Relaxed crystal structures

Li3Zn2Si2 (P3m1), relaxed in r2SCAN+rVV10:
{"group": "P3m1", "cell": {"a": 4.091, "c": 8.358}, "sites": [["Zn", "1a", 0, 0, 0.295], ["Zn", "1a", 0, 0, 0.7536], ["Si", "1b", "1/3", "2/3", 0.2525], ["Si", "1c", "2/3", "1/3", 0.762], ["Li", "1c", "2/3", "1/3", 0.1021], ["Li", "1b", "1/3", "2/3", 0.9231], ["Li", "1b", "1/3", "2/3", 0.5671]]}

LiZnSi (P-6m2), relaxed in r2SCAN+rVV10:
{"group": "P-6m2", "cell": {"a": 4.149, "c": 9.095}, "sites": [["Si", "1a", 0, 0, 0], ["Zn", "1c", "1/3", "2/3", 0], ["Zn", "2g", 0, 0, 0.2945], ["Si", "2h", "1/3", "2/3", 0.3682], ["Li", "1f", "2/3", "1/3", 0.5], ["Li", "2i", "2/3", "1/3", 0.1676]]}

Li2Zn5 (P6/mmm), relaxed in r2SCAN+rVV10:
{"group": "P6/mmm", "cell": {"a": 4.368, "c": 12.779}, "sites": [["Zn", "2c", "1/3", "2/3", 0], ["Zn", "4h", "1/3", "2/3", 0.205], ["Zn", "4h", "1/3", "2/3", 0.4043], ["Li", "2e", 0, 0, 0.1039], ["Li", "2e", 0, 0, 0.3167]]}

LiZn2 (P63/mmc), relaxed in r2SCAN+rVV10:
{"group": "P6_3/mmc", "cell": {"a": 2.687, "c": 13.399}, "sites": [["Li", "2c", "1/3", "2/3", 0.25], ["Zn", "4f", "1/3", "2/3", 0.5848]]}

Li5Zn2Si2 (P-3m1), relaxed in r2SCAN+rVV10:
{"group": "P-3m1", "cell": {"a": 4.218, "c": 7.955}, "sites": [["Li", "1a", 0, 0, 0], ["Li", "2d", "1/3", "2/3", 0.114], ["Li", "2d", "1/3", "2/3", 0.4414], ["Si", "2d", "1/3", "2/3", 0.7694], ["Zn", "2c", 0, 0, 0.3272]]}

Li4Zn3Si (P-6m2), relaxed in r2SCAN+rVV10:
{"group": "P-6m2", "cell": {"a": 4.195, "c": 8.41}, "sites": [["Li", "2g", 0, 0, 0.3376], ["Li", "2h", "1/3", "2/3", 0.1719], ["Zn", "1a", 0, 0, 0], ["Zn", "1e", "2/3", "1/3", 0], ["Zn", "1f", "2/3", "1/3", 0.5], ["Si", "1d", "1/3", "2/3", 0.5]]}

Li4ZnSi2 (R-3m), relaxed in r2SCAN+rVV10:
{"group": "R-3m", "cell": {"a": 4.225, "c": 43}, "sites": [["Si", "6c", 0, 0, 0.0263], ["Li", "6c", 0, 0, 0.0879], ["Li", "6c", 0, 0, 0.1508], ["Si", "6c", 0, 0, 0.2143], ["Li", "6c", 0, 0, 0.2778], ["Li", "6c", 0, 0, 0.3417], ["Zn", "6c", 0, 0, 0.4525]]}

Li3Zn3Si (P-3m1), relaxed in r2SCAN+rVV10:
{"group": "P-3m1", "cell": {"a": 4.244, "c": 13.153}, "sites": [["Li", "2d", "1/3", "2/3", 0.038], ["Zn", "2c", 0, 0, 0.1038], ["Zn", "2d", "2/3", "1/3", 0.1536], ["Li", "2d", "1/3", "2/3", 0.2407], ["Si", "2d", "2/3", "1/3", 0.3462], ["Zn", "2c", 0, 0, 0.349], ["Li", "2d", "1/3", "2/3", 0.4476]]}

Li8Zn5Si3 (R3m), relaxed in r2SCAN+rVV10:
{"group": "R3m", "cell": {"a": 4.212, "c": 45.006}, "sites": [["Zn", "3a", 0, 0, 0.324], ["Zn", "3a", 0, 0, 0.6764], ["Zn", "3a", 0, 0, 0.0866], ["Zn", "3a", 0, 0, 0.1504], ["Zn", "3a", 0, 0, 0.2608], ["Si", "3a", 0, 0, 0.7343], ["Si", "3a", 0, 0, 0.4953], ["Si", "3a", 0, 0, 0.9162], ["Li", "3a", 0, 0, 0.0298], ["Li", "3a", 0, 0, 0.3819], ["Li", "3a", 0, 0, 0.4389], ["Li", "3a", 0, 0, 0.7957], ["Li", "3a", 0, 0, 0.8553], ["Li", "3a", 0, 0, 0.9724], ["Li", "3a", 0, 0, 0.6158], ["Li", "3a", 0, 0, 0.5557]]}

Li5Zn4Si4 (R3m), relaxed in r2SCAN+rVV10:
{"group": "R3m", "cell": {"a": 4.156, "c": 39.286}, "sites": [["Li", "3a", 0, 0, 0.6667], ["Li", "3a", 0, 0, 0.7422], ["Li", "3a", 0, 0, 0.5913], ["Li", "3a", 0, 0, 0.816], ["Li", "3a", 0, 0, 0.5185], ["Si", "3a", 0, 0, 0.3646], ["Si", "3a", 0, 0, 0.3034], ["Si", "3a", 0, 0, 0.1175], ["Si", "3a", 0, 0, 0.8859], ["Zn", "3a", 0, 0, 0.4475], ["Zn", "3a", 0, 0, 0.2132], ["Zn", "3a", 0, 0, 0.0481], ["Zn", "3a", 0, 0, 0.9526]]}

Li4ZnSi3 (P3m1), relaxed in r2SCAN+rVV10:
{"group": "P3m1", "cell": {"a": 4.134, "c": 8.245}, "sites": [["Zn", "1a", 0, 0, 0], ["Si", "1b", "1/3", "2/3", -0.0652], ["Li", "1c", "2/3", "1/3", 0.1173], ["Li", "1c", "2/3", "1/3", 0.7936], ["Si", "1a", 0, 0, 0.3603], ["Si", "1c", "2/3", "1/3", 0.4572], ["Li", "1b", "1/3", "2/3", 0.2432], ["Li", "1b", "1/3", "2/3", 0.6096]]}

Li9Zn2Si4 (R3m), relaxed in r2SCAN+rVV10:
{"group": "R3m", "cell": {"a": 4.255, "c": 42.544}, "sites": [["Si", "3a", 0, 0, 0.0276], ["Si", "3a", 0, 0, 0.9727], ["Si", "3a", 0, 0, 0.7819], ["Si", "3a", 0, 0, 0.2131], ["Zn", "3a", 0, 0, 0.4592], ["Zn", "3a", 0, 0, 0.5418], ["Li", "3a", 0, 0, 0.3369], ["Li", "3a", 0, 0, 0.6541], ["Li", "3a", 0, 0, 0.7175], ["Li", "3a", 0, 0, 0.3967], ["Li", "3a", 0, 0, 0.0899], ["Li", "3a", 0, 0, 0.1518], ["Li", "3a", 0, 0, 0.8462], ["Li", "3a", 0, 0, 0.9097], ["Li", "3a", 0, 0, 0.2762]]}

Li6Zn5Si2 (R3m), relaxed in r2SCAN+rVV10:
{"group": "R3m", "cell": {"a": 4.232, "c": 33.827}, "sites": [["Zn", "3a", 0, 0, 0], ["Li", "3a", 0, 0, 0.078], ["Li", "3a", 0, 0, 0.1545], ["Zn", "3a", 0, 0, 0.2312], ["Zn", "3a", 0, 0, 0.3099], ["Li", "3a", 0, 0, 0.3859], ["Zn", "3a", 0, 0, 0.4621], ["Si", "3a", 0, 0, 0.5389], ["Li", "3a", 0, 0, 0.6167], ["Zn", "3a", 0, 0, 0.6927], ["Si", "3a", 0, 0, 0.7687], ["Li", "3a", 0, 0, 0.8456], ["Li", "3a", 0, 0, 0.9215]]}

Li3ZnSi2 (R3m), relaxed in r2SCAN:
{"group": "R3m", "cell": {"a": 4.291, "c": 18.498}, "sites": [["Si", "3a", 0, 0, 0.0635], ["Si", "3a", 0, 0, 0.9371], ["Li", "3a", 0, 0, 0.2181], ["Li", "3a", 0, 0, 0.8022], ["Zn", "3a", 0, 0, 0.4106], ["Li", "3a", 0, 0, 0.643]]}

Li6ZnSi3 (P-6m2), relaxed in r2SCAN+rVV10:
{"group": "P-6m2", "cell": {"a": 4.232, "c": 10.361}, "sites": [["Si", "2g", 0, 0, 0.1097], ["Li", "1c", "1/3", "2/3", 0], ["Li", "1e", "2/3", "1/3", 0], ["Li", "2i", "2/3", "1/3", 0.2405], ["Li", "2g", 0, 0, 0.3695], ["Si", "1f", "2/3", "1/3", 0.5], ["Zn", "1d", "1/3", "2/3", 0.5]]}

Li4ZnSi2 (R-3m), relaxed in LDA:
{"group": "R-3m", "cell": {"a": 4.147, "c": 42.161}, "sites": [["Si", "6c", 0, 0, 0.0267], ["Li", "6c", 0, 0, 0.0882], ["Li", "6c", 0, 0, 0.1509], ["Si", "6c", 0, 0, 0.2142], ["Li", "6c", 0, 0, 0.2777], ["Li", "6c", 0, 0, 0.3415], ["Zn", "6c", 0, 0, 0.4528]]}
